Relaxed crystal structures

Co3Sn5Si (C2/m), relaxed in r2SCAN:
{"group": "C2/m", "cell": {"a": 10.753, "b": 8.733, "c": 8.984, "beta": 120.53}, "sites": [["Co", "2a", 0, 0, 0], ["Co", "2c", 0, 0, 0.5], ["Co", "4i", 0.2926, 0, 0.3133], ["Co", "4i", 0.3383, 0, 0.8268], ["Sn", "4g", 0, 0.2827, 0], ["Sn", "4i", 0.2325, 0, 0.0092], ["Sn", "4i", 0.4447, 0, 0.6377], ["Sn", "8j", 0.1747, 0.2181, 0.6566], ["Si", "4i", 0.0822, 0, 0.3024]]}

CoSn2 (C2/m), relaxed in r2SCAN:
{"group": "C2/m", "cell": {"a": 11.053, "b": 8.715, "c": 9.337, "beta": 120.46}, "sites": [["Co", "2a", 0, 0, 0], ["Co", "2c", 0, 0, 0.5], ["Co", "4i", 0.3213, 0, 0.3206], ["Co", "4i", 0.3346, 0, 0.8283], ["Sn", "4g", 0, 0.2858, 0], ["Sn", "4i", 0.237, 0, 0.0182], ["Sn", "4i", 0.4328, 0, 0.6351], ["Sn", "8j", 0.1683, 0.2167, 0.6659], ["Sn", "4i", 0.0919, 0, 0.3078]]}

Co3Pb5Ge (C2/m), relaxed in r2SCAN:
{"group": "C2/m", "cell": {"a": 11.171, "b": 9.069, "c": 9.306, "beta": 120.03}, "sites": [["Co", "2a", 0, 0, 0], ["Co", "2c", 0, 0, 0.5], ["Co", "4i", 0.2942, 0, 0.3163], ["Co", "4i", 0.3384, 0, 0.8286], ["Pb", "4g", 0, 0.2824, 0], ["Pb", "4i", 0.2335, 0, 0.0125], ["Pb", "4i", 0.4446, 0, 0.6391], ["Pb", "8j", 0.1751, 0.2175, 0.6562], ["Ge", "4i", 0.0833, 0, 0.3031]]}

Co3PbSn5 (C2/m), relaxed in r2SCAN:
{"group": "C2/m", "cell": {"a": 11.185, "b": 8.707, "c": 9.455, "beta": 120.82}, "sites": [["Co", "2a", 0, 0, 0], ["Co", "2c", 0, 0, 0.5], ["Co", "4i", 0.341, 0, 0.334], ["Co", "4i", 0.3206, 0, 0.8213], ["Sn", "4g", 0, 0.2968, 0], ["Sn", "4i", 0.2383, 0, 0.022], ["Sn", "4i", 0.4246, 0, 0.6432], ["Sn", "8j", 0.1626, 0.2163, 0.6673], ["Pb", "4i", 0.0983, 0, 0.3119]]}

Co3Pb5Si (C2/m), relaxed in r2SCAN:
{"group": "C2/m", "cell": {"a": 11.128, "b": 9.074, "c": 9.191, "beta": 120}, "sites": [["Co", "2a", 0, 0, 0], ["Co", "2c", 0, 0, 0.5], ["Co", "4i", 0.2857, 0, 0.3159], ["Co", "4i", 0.3398, 0, 0.8293], ["Pb", "4g", 0, 0.2813, 0], ["Pb", "4i", 0.232, 0, 0.0109], ["Pb", "4i", 0.4488, 0, 0.6414], ["Pb", "8j", 0.1769, 0.2172, 0.6521], ["Si", "4i", 0.0808, 0, 0.3011]]}

Co3Ge5Si (C2/m), relaxed in r2SCAN:
{"group": "C2/m", "cell": {"a": 10.045, "b": 7.968, "c": 8.464, "beta": 120.4}, "sites": [["Co", "2a", 0, 0, 0], ["Co", "2c", 0, 0, 0.5], ["Co", "4i", 0.3089, 0, 0.3153], ["Co", "4i", 0.341, 0, 0.8323], ["Ge", "4g", 0, 0.2842, 0], ["Ge", "4i", 0.2359, 0, 0.0133], ["Ge", "4i", 0.4367, 0, 0.6342], ["Ge", "8j", 0.1717, 0.2141, 0.664], ["Si", "4i", 0.0858, 0, 0.3054]]}
